Relaxed structures: amorphous Al57Mg33Lu10 oxide

A learned potential made each cell by melting and quenching, and DFT then relaxed it at 0 K.

A cell of the glass, with its volume free (Al24Lu4Mg14O56), relaxed in r2SCAN+rVV10:
98
Lattice="10.386 0 0 0 10.386 0 0 0 10.386" pbc="T T T"
O 1.597 9.853 0.142
Al 9.641 2.271 0.198
O 1.087 5.028 0.177
O 3.961 0.159 0.408
O 3.521 3.138 0.628
Al 2.108 6.344 0.667
O 7.208 7.818 0.719
Al 6.679 1.966 0.791
O 0.785 2.241 0.999
Al 0.388 8.847 1.051
O 8.274 2.474 1.328
Lu 7.272 5.576 1.306
Mg 5.444 9.987 1.536
Al 2.611 0.024 1.574
O 5.469 4.34 1.676
O 1.01 7.268 1.747
O 3.427 6.22 1.832
O 9.251 9.649 1.881
O 5.538 1.638 2.142
Al 4.25 2.869 2.235
Al 7.911 8.514 2.222
Al 1.252 2.475 2.635
O 3.785 9.4 2.61
O 1.231 9.725 2.567
O 2.837 1.593 2.665
Al 4.676 5.504 2.944
O 8.653 4.802 3.015
Mg 0.077 5.754 2.951
O 6.628 9.4 3.009
O 8.78 7.312 3.115
Mg 8.588 2.836 3.318
O 1.324 4.083 3.251
O 6.268 6.234 3.254
Lu 2.446 7.79 3.44
Al 10.144 10.243 3.479
O 3.944 3.936 3.607
O 10.381 1.673 3.653
Al 7.843 6.115 3.957
Lu 4.011 0.429 4.206
O 3.817 6.296 4.346
Al 2.54 4.876 4.362
O 1.227 6.247 4.546
O 8.629 10.215 4.647
Al 6.914 9.791 4.711
O 7.455 3.037 4.91
O 0.597 9.51 4.995
O 5.851 0.76 5.172
O 3.385 8.922 5.294
Mg 0.74 2.199 5.623
O 2.485 1.032 5.683
O 8.127 5.928 5.655
Mg 4.756 7.434 5.666
O 6.615 8.303 5.673
O 10.035 3.765 5.872
Al 8.368 4.171 5.94
Al 1.993 9.716 6.031
O 2.45 4.266 6.072
Al 9.604 9.892 6.098
Al 6.484 2.238 6.22
Mg 0.718 5.333 6.281
O 4.902 3.021 6.699
Al 7.816 7.452 6.722
O 9.305 8.368 6.84
O 10.233 0.937 6.905
Al 3.917 4.461 7.051
O 4.438 6.149 7.093
Mg 3.586 1.631 7.153
O 7.286 1.085 7.345
O 7.638 3.564 7.384
O 1.644 9.296 7.695
Mg 8.933 2.075 7.911
O 0.169 5.947 7.999
O 7.3 6.554 8.094
O 4.707 0.394 8.208
Mg 0.213 7.849 8.275
Al 6.424 0.129 8.52
O 7.363 9.057 8.586
O 2.422 1.787 8.712
Mg 0.841 0.543 8.773
Mg 7.12 4.745 8.758
O 3.696 4.554 8.873
Al 4.222 6.415 8.858
O 5.001 8.028 9.021
O 10.135 3.258 9.147
Lu 3.297 9.264 9.187
Al 10.121 5.029 9.408
Al 6.673 7.619 9.351
O 9.411 0.888 9.55
O 2.718 7.116 9.594
Mg 4.178 1.706 9.711
O 5.932 2.933 9.862
Mg 1.839 3.282 9.925
O 5.687 5.74 9.897
O 9.918 8.33 9.994
O 8.524 5.109 10.116
Mg 8.5 9.659 10.077
O 6.708 0.379 10.376
Al 4.784 4.237 10.354

A cell of the glass, with its volume free (Al24Lu4Mg14O56), relaxed in r2SCAN+rVV10:
98
Lattice="10.2136 0 0 0 10.2136 0 0 0 10.2136" pbc="T T T"
Al 4.42 0.366 0.033
O 0.691 3.739 0.007
O 2.698 9.964 0.058
O 9.101 6.106 0.417
Al 7.471 6.553 0.465
O 5.022 8.896 0.546
O 6.685 4.939 0.591
O 1.883 6.355 0.686
O 10.06 1.516 0.857
O 0.282 8.828 0.951
Mg 3.324 7.808 1.101
Mg 8.064 1.329 1.208
O 3.234 4.017 1.207
Mg 0.235 7.018 1.472
O 5.433 0.931 1.561
Al 6.415 9.351 1.623
Al 4.397 2.559 1.707
Al 0.012 3.167 1.675
O 7.072 7.621 1.727
Lu 1.281 0.144 1.913
Al 2.32 5.284 2.139
Al 7.143 4.177 2.239
O 0.447 4.795 2.387
O 8.493 3.056 2.453
O 7.789 10.148 2.477
O 3.723 6.431 2.624
O 5.51 3.675 2.665
O 3.362 1.733 2.923
O 2.569 8.765 2.93
O 0.75 2.311 3.191
O 7.79 5.556 3.209
O 5.503 8.82 3.198
Al 6.838 7.155 3.422
Mg 4.722 0.408 3.49
O 0.186 7.041 3.478
Al 9.595 5.514 3.64
O 0.24 9.742 3.703
Al 8.72 9.549 3.793
Al 2.298 2.715 3.916
O 2.591 4.451 3.859
Mg 4.515 5.019 3.941
Al 3.909 7.881 3.861
Al 1.155 8.281 4.296
O 7.877 8.137 4.417
O 5.475 6.725 4.534
Lu 9.226 2.343 4.611
O 8.318 0.458 5.096
O 5.773 1.027 5.146
O 2.555 7.281 5.116
O 4.072 9.406 5.112
O 9.736 4.646 5.178
Lu 6.273 9.137 5.514
O 2.593 2.274 5.574
O 7.498 3.391 5.669
Mg 2.207 5.367 5.7
O 0.363 8.514 5.977
O 4.14 4.895 6.113
Mg 4.045 0.98 6.159
Al 6.566 2.073 6.342
Al 8.441 4.686 6.416
O 10.183 1.807 6.497
Mg 5.594 6.149 6.458
O 7.572 6.205 6.577
Mg 3.243 8.511 6.615
Mg 9.394 10.103 6.651
Al 1.644 1.678 6.895
O 2.557 0.173 7.22
O 5.011 2.351 7.163
O 5.079 7.868 7.225
Al 0.665 7.461 7.317
O 7.629 9.125 7.346
Al 4.443 3.915 7.542
O 1.19 5.773 7.467
O 7.621 1.476 7.647
Al 7.883 7.432 7.76
O 8.737 4.291 8.162
O 2.053 8.104 8.233
O 5.868 4.612 8.35
O 9.499 7.42 8.391
Al 6.973 0.147 8.549
O 1.693 2.214 8.535
O 0.064 10.18 8.523
O 5.245 10.056 8.655
O 3.288 4.399 8.787
Al 1.804 9.817 8.758
Lu 9.687 2.135 8.923
Mg 2.541 6.276 8.969
Al 5.235 8.121 9.052
Al 7.264 4.026 9.214
Mg 10.133 5.343 9.19
O 6.885 7.318 9.205
O 4.217 6.835 9.682
Al 2.456 3.202 9.813
Mg 9.304 9.007 9.764
O 7.78 2.643 10.049
O 7.614 9.967 10.124
O 3.916 2.106 10.205
Mg 4.702 5.045 10.156

A cell of the glass, with its volume free (Al25Lu5Mg14O59), relaxed in r2SCAN+rVV10:
103
Lattice="10.6594 0 0 0 10.6594 0 0 0 10.6594" pbc="T T T"
Al 9.161 5.217 -0.001
Al 3.678 4.96 0.142
O 2.088 0.868 0.248
O 2.605 3.539 0.186
O 0.088 4.695 0.41
O 5.198 5.063 0.945
Mg 6.537 6.487 1.136
O 2.697 5.857 1.274
O 0.154 7.864 1.277
O 3.155 9.134 1.281
O 8.626 2.812 1.401
O 8.326 5.767 1.447
O 10.385 0.419 1.524
O 5.761 10.137 1.518
Al 7.553 9.809 1.629
Mg 1.444 4.183 1.725
Mg 1.984 7.578 1.685
Al 4.633 9.013 2.198
Mg 9.411 7.16 2.39
O 7.78 0.65 2.502
Al 9.309 1.578 2.543
O 5.41 7.485 2.512
Lu 1.809 0.649 2.598
Mg 5.83 1.292 2.615
O 7.954 8.413 2.58
O 0.662 2.554 2.66
Mg 8.14 4.208 2.701
O 3.853 1.73 2.935
Lu 4.386 5.6 2.933
O 6.337 4.627 3.384
O 2.701 4.284 3.545
O 2.679 7.209 3.603
O 10.191 6.181 3.844
O 4.199 9.682 3.816
O 9.049 2.929 3.932
Mg 6.756 7.813 3.978
O 1.311 9.619 4.021
Al 3.186 2.741 4.21
O 10.02 0.821 4.428
Al 0.158 2.522 4.391
Al 2.759 8.746 4.427
Lu 1.436 5.714 4.647
O 6.129 1.298 4.708
O 1.848 1.687 4.762
O 7.718 6.475 4.979
Al 5.318 10.408 5.025
Al 6.547 5.133 5.057
Al 10.605 9.969 5.139
O 5.028 6.1 5.15
Mg 8.225 1.833 5.403
Al 9.463 6.818 5.362
O 9.31 8.705 5.427
O 6.424 9.127 5.429
O 0.504 3.87 5.514
O 3.858 2.982 5.888
O 6.73 3.606 5.92
O 3.277 8.508 6.047
Al 5.5 2.288 6.134
O 0.481 7.004 6.088
Al 4.051 6.943 6.315
O 4.46 0.374 6.406
Al 7.909 9.292 6.384
O 8.233 0.275 6.739
O 2.7 5.853 6.668
O 0.797 10.336 6.687
Lu 2.517 1.129 6.785
O 9.152 5.663 6.842
Al 10.159 4.193 6.921
O 9.15 2.791 7.153
Mg 3.193 4.15 7.543
Al 1.215 6.459 7.563
Mg 4.376 9.381 7.564
O 4.793 7.497 7.779
O 5.849 2.252 7.86
Mg 7.342 3.645 7.872
O 7.811 8.26 7.89
O 6.68 5.528 8.011
Al 8.148 6.463 8.043
O 0.737 4.817 8.076
Mg 9.252 1.06 8.179
Al 1.246 9.5 8.18
O 2.436 2.516 8.44
O 2.831 10.154 8.532
O 1.047 7.824 8.652
Al 5.37 6.286 8.871
O 5.703 9.994 8.96
O 4.009 5.172 9.085
Al 6.024 1.096 9.151
O 0.027 10.229 9.284
Al 6.889 8.78 9.416
O 9.063 6.577 9.525
O 7.714 1.323 9.573
Mg 0.873 3.687 9.636
O 8.312 4.062 9.616
O 10.295 2.094 9.77
Al 3.081 2.081 10.051
O 6.126 7.34 10.078
O 4.641 1.38 10.214
Lu 9.996 8.341 10.169
Al 8.646 2.549 10.385
Mg 3.756 10.206 10.383
Al 0.353 0.722 10.598
O 8.059 9.301 10.625

A cell of the glass, with its volume free (Al24Lu4Mg14O56), relaxed in r2SCAN+rVV10:
98
Lattice="10.3405 0 0 0 10.3405 0 0 0 10.3405" pbc="T T T"
O 10.062 2.96 0.124
O 10.021 5.882 0.226
O 0.11 0.275 0.48
O 3.389 7.132 0.632
O 7.51 1.931 0.656
O 2.552 2.22 0.741
O 4.753 4.882 0.653
Al 0.139 8.901 0.67
Al 6.167 0.7 0.791
Mg 6.017 3.385 0.847
Al 0.809 1.814 0.95
O 8.769 8.43 0.908
Mg 1.35 6.391 0.976
O 3.168 9.782 1.271
Mg 8.406 6.142 1.375
Lu 2.997 4.108 1.915
Mg 4.998 6.58 2.035
O 5.275 1.848 2.106
Mg 8.758 2.336 2.099
O 1.024 8.173 2.072
Mg 3.362 1.093 2.341
O 8.531 4.262 2.275
Al 7.663 8.787 2.309
O 6.573 10.116 2.266
O 1.254 5.08 2.515
O 6.914 7.209 2.516
O 0.283 2.001 2.654
Al 2.669 8.831 2.677
Al 9.987 4.804 3.175
O 3.987 7.832 3.195
O 4.46 4.996 3.329
O 2.696 2.602 3.357
O 9.433 6.478 3.379
Al 10.25 7.994 3.471
O 8.947 9.159 3.46
Al 6.18 1.059 3.554
O 7.871 1.62 3.73
O 2.648 10.167 3.765
Al 1.111 2.539 4.294
Mg 9.298 0.436 4.544
Mg 7.748 6.768 4.492
Mg 7.885 3.373 4.559
Mg 3.818 3.373 4.696
O 9.945 3.763 4.653
O 7.025 5.003 4.664
Al 5.397 5.509 4.727
O 0.988 8.358 4.729
Al 4.643 8.477 4.684
O 5.516 10.043 4.655
O 5.425 2.21 4.962
O 5.748 7.2 5.219
O 0.704 1.084 5.33
Al 2.08 9.943 5.477
O 2.064 3.459 5.601
Al 4.887 0.796 5.9
O 4.459 4.747 6.002
O 8.912 7.54 6.021
O 3.477 8.608 5.954
O 3.221 0.857 6.231
O 8.375 10.257 6.227
Al 0.331 7.787 6.275
O 7.831 2.882 6.482
Mg 9.629 3.849 6.799
Mg 1.976 2.111 7.035
O 1.278 6.576 7.022
Al 8.075 8.717 7.018
O 1.088 9.267 6.986
Al 7.734 1.262 7.1
Lu 2.52 4.881 7.163
Mg 5.392 7.025 7.235
Lu 5.761 3.58 7.294
O 5.959 0.902 7.372
O 6.585 5.544 7.5
Mg 2.631 8.043 7.632
O 6.47 8.594 7.754
O 0.892 3.714 7.962
O 3.787 3.184 8.271
O 3.821 6.379 8.264
O 8.751 1.421 8.506
Lu 0.177 0.044 8.568
O 8.975 8.735 8.555
O 1.946 1.145 8.744
O 8.991 4.4 8.657
Al 5.479 9.959 8.687
O 3.95 9.079 8.799
Al 7.489 5.287 8.92
O 6.792 3.679 9.387
Al 3.346 1.913 9.459
Al 8.422 2.759 9.614
Al 0.296 4.499 9.56
Al 7.727 8.303 9.72
O 4.902 1.088 9.843
O 1.34 8.511 9.758
Al 3.685 5.739 9.872
O 7.297 6.614 10.02
O 2.105 4.936 10.098
O 6.597 9.626 10.061
Al 3.055 8.753 10.242

A cell of the glass, with its volume free (Al24Lu4Mg14O56), relaxed in r2SCAN+rVV10:
98
Lattice="10.2533 0 0 0 10.2533 0 0 0 10.2533" pbc="T T T"
Mg 6.424 5.074 0.068
Mg 5.012 2.148 0.188
O 8.838 8.398 0.196
Al 8.349 2.567 0.332
O 3.926 3.901 0.299
Lu 7.01 9.433 0.413
Al 1.735 1.662 0.71
O 6.776 3.228 0.843
O 0.187 5.372 1.018
Mg 10.246 9.451 1.145
O 5.368 0.441 1.238
Mg 1.672 6.701 1.216
O 3.551 8.333 1.297
Mg 8.92 6.739 1.421
Al 3.536 10.149 1.369
O 1.609 0.16 1.676
O 5.457 5.466 1.824
O 9.273 2.668 1.858
O 2.079 2.719 2.018
Al 3.915 4.435 2.009
Mg 0.602 3.9 2.214
O 0.344 7.788 2.18
O 8.789 0.02 2.303
O 7.154 8.212 2.348
O 2.543 5.454 2.54
Mg 6.703 3.965 2.671
Al 6.349 6.695 2.765
O 7.811 5.672 3.005
Mg 5.437 0.997 3.116
O 4.759 3.272 3.117
O 3.728 0.054 3.179
Al 8.786 1.587 3.255
Mg 3.674 8.3 3.276
Mg 1.814 1.104 3.396
Al 7.948 9.275 3.668
O 5.069 7.121 3.858
Al 0.517 7.939 3.871
O 7.272 0.681 4.083
O 7.722 3.037 4.138
O 0.786 4.096 4.213
Al 1.891 5.561 4.259
O 2.23 7.451 4.296
O 10.222 1.531 4.374
O 9.559 8.983 4.596
O 0.085 6.464 4.721
Al 4.15 3.205 4.829
Lu 8.979 4.802 4.781
O 1.96 9.897 4.936
O 5.038 1.442 4.99
O 2.609 2.223 4.979
O 3.326 4.859 5.127
O 7.189 8.325 5.067
Al 6.724 2.043 5.331
Al 3.506 0.564 5.388
Al 5.584 7.804 5.356
Al 0.837 2.698 5.481
O 4.227 8.945 5.689
Mg 0.224 0.011 5.822
O 5.563 3.559 5.949
Mg 8.877 7.546 5.901
Al 2.445 8.358 5.877
O 8.121 5.726 6.453
O 9.964 3.636 6.598
Al 3.891 5.695 6.583
O 5.336 6.711 6.699
O 7.572 1.895 6.882
O 2.611 6.828 6.884
O 0.818 1.52 7.012
O 3.508 0.686 7.136
O 1.2 8.819 7.091
Mg 8.123 3.949 7.466
Mg 4.693 9.541 7.639
Al 5.338 3.535 7.705
O 8.637 8.258 7.655
O 3.819 4.448 7.84
Lu 7.054 6.818 8.126
Al 0.296 2.768 8.246
Al 6.956 1.045 8.312
O 6.486 4.635 8.395
Al 1.875 7.52 8.412
Lu 1.968 0.21 8.47
O 6.378 9.641 8.468
O 5.534 2.064 8.59
O 0.327 6.548 8.662
O 3.437 8.59 8.74
O 1.27 4.097 9.002
Al 9.707 8.078 8.98
O 9.099 3.489 9.174
Al 2.89 4.615 9.326
O 0.649 1.592 9.614
Al 9.944 5.142 9.587
O 0.995 8.761 9.619
O 7.923 1.054 9.796
O 2.809 6.356 9.777
O 8.261 5.887 9.886
O 5.794 7.256 9.927
Al 4.105 7.603 10.037
O 3.236 1.027 10.225

A cell of the glass, with its volume free (Al24Lu4Mg14O56), relaxed in r2SCAN+rVV10:
98
Lattice="10.4149 0 0 0 10.4149 0 0 0 10.4149" pbc="T T T"
O 6.079 5.841 0.014
O 7.915 7.672 0.049
O 1.888 2.017 0.226
Al 6.054 4.118 0.212
O 2.888 6.861 0.177
O 9.327 9.826 0.203
Mg 3.865 1.791 0.359
Al 8.781 3.168 0.7
Al 0.949 3.503 0.714
O 9.818 4.621 0.782
Lu 0.684 0.308 0.879
O 4.506 3.621 0.867
O 5.043 8.461 1.015
Al 5.999 9.974 1.142
O 0.182 7.597 1.177
O 7.184 3.33 1.327
Mg 6.581 7.249 1.471
O 5.076 0.948 1.627
Al 9.058 8.603 1.63
O 1.945 4.539 1.714
O 10.082 2.373 1.781
O 7.349 9.322 2.103
Lu 3.299 8.271 2.265
Mg 5.536 2.669 2.537
Lu 0.143 6.004 2.632
O 2.088 10.246 2.556
O 9.841 9.889 2.705
O 6.316 5.988 2.793
Al 2.952 4.683 3.122
O 8.908 7.339 3.118
O 3.664 6.279 3.287
Al 9.73 2.887 3.458
O 9.084 4.523 3.536
O 3.7 3.155 3.643
O 1.42 7.795 3.639
Al 0.842 9.421 3.587
Al 7.356 5.005 3.715
Mg 8.088 10.404 3.669
O 4.649 8.796 3.896
Mg 2.208 1.257 4.032
O 6.487 3.536 4.096
O 1.565 5.11 4.188
Mg 5.326 6.869 4.245
O 6.408 0.872 4.485
O 8.685 1.895 4.462
O 0.662 2.714 4.618
O 1.005 0.023 4.948
Mg 2.487 6.837 4.927
Al 8.542 7.455 4.865
Al 5.097 10.181 4.881
O 3.793 0.952 5.156
O 7.285 6.162 5.158
O 8.254 9.146 5.18
Al 6.979 2.37 5.336
Al 4.103 2.674 5.311
Al 1.306 4.242 5.699
Al 9.725 2.29 5.998
O 9.655 6.69 6.031
O 4.264 6.871 6.004
O 2.89 3.558 6.244
O 5.456 2.922 6.4
O 5.807 9.461 6.392
O 8.161 3.193 6.576
Mg 8.333 5.262 6.617
O 1.727 5.886 6.589
Al 0.596 10.257 6.604
O 9.46 0.675 6.705
Al 7.885 10.003 6.713
O 0.287 3.488 6.962
O 1.213 8.675 7.012
Mg 3.549 5.386 7.073
Al 5.071 8.019 7.083
Al 0.531 7.09 7.166
O 7.059 1.044 7.476
O 1.541 0.78 7.716
O 8.26 8.863 7.954
Al 5.016 3.03 8.125
O 5.925 7.057 8.23
Mg 5.447 0.097 8.288
Al 7.842 2.451 8.262
Lu 2.026 2.715 8.274
O 4.138 8.888 8.321
Mg 2.402 9.626 8.386
O 8.347 5.429 8.509
O 3.93 4.329 8.6
O 4.163 1.612 8.746
O 0.459 6.882 8.892
O 6.462 3.289 9.058
Al 7.243 6.523 9.238
Mg 10.078 5.151 9.292
O 9.052 2.541 9.513
O 1.379 4.268 9.575
Al 8.062 9.27 9.597
Mg 4.581 7.555 9.768
O 6.543 10.133 9.884
Al 1.29 7.622 10.236
O 1.839 9.298 10.186
Mg 3.138 4.91 10.413
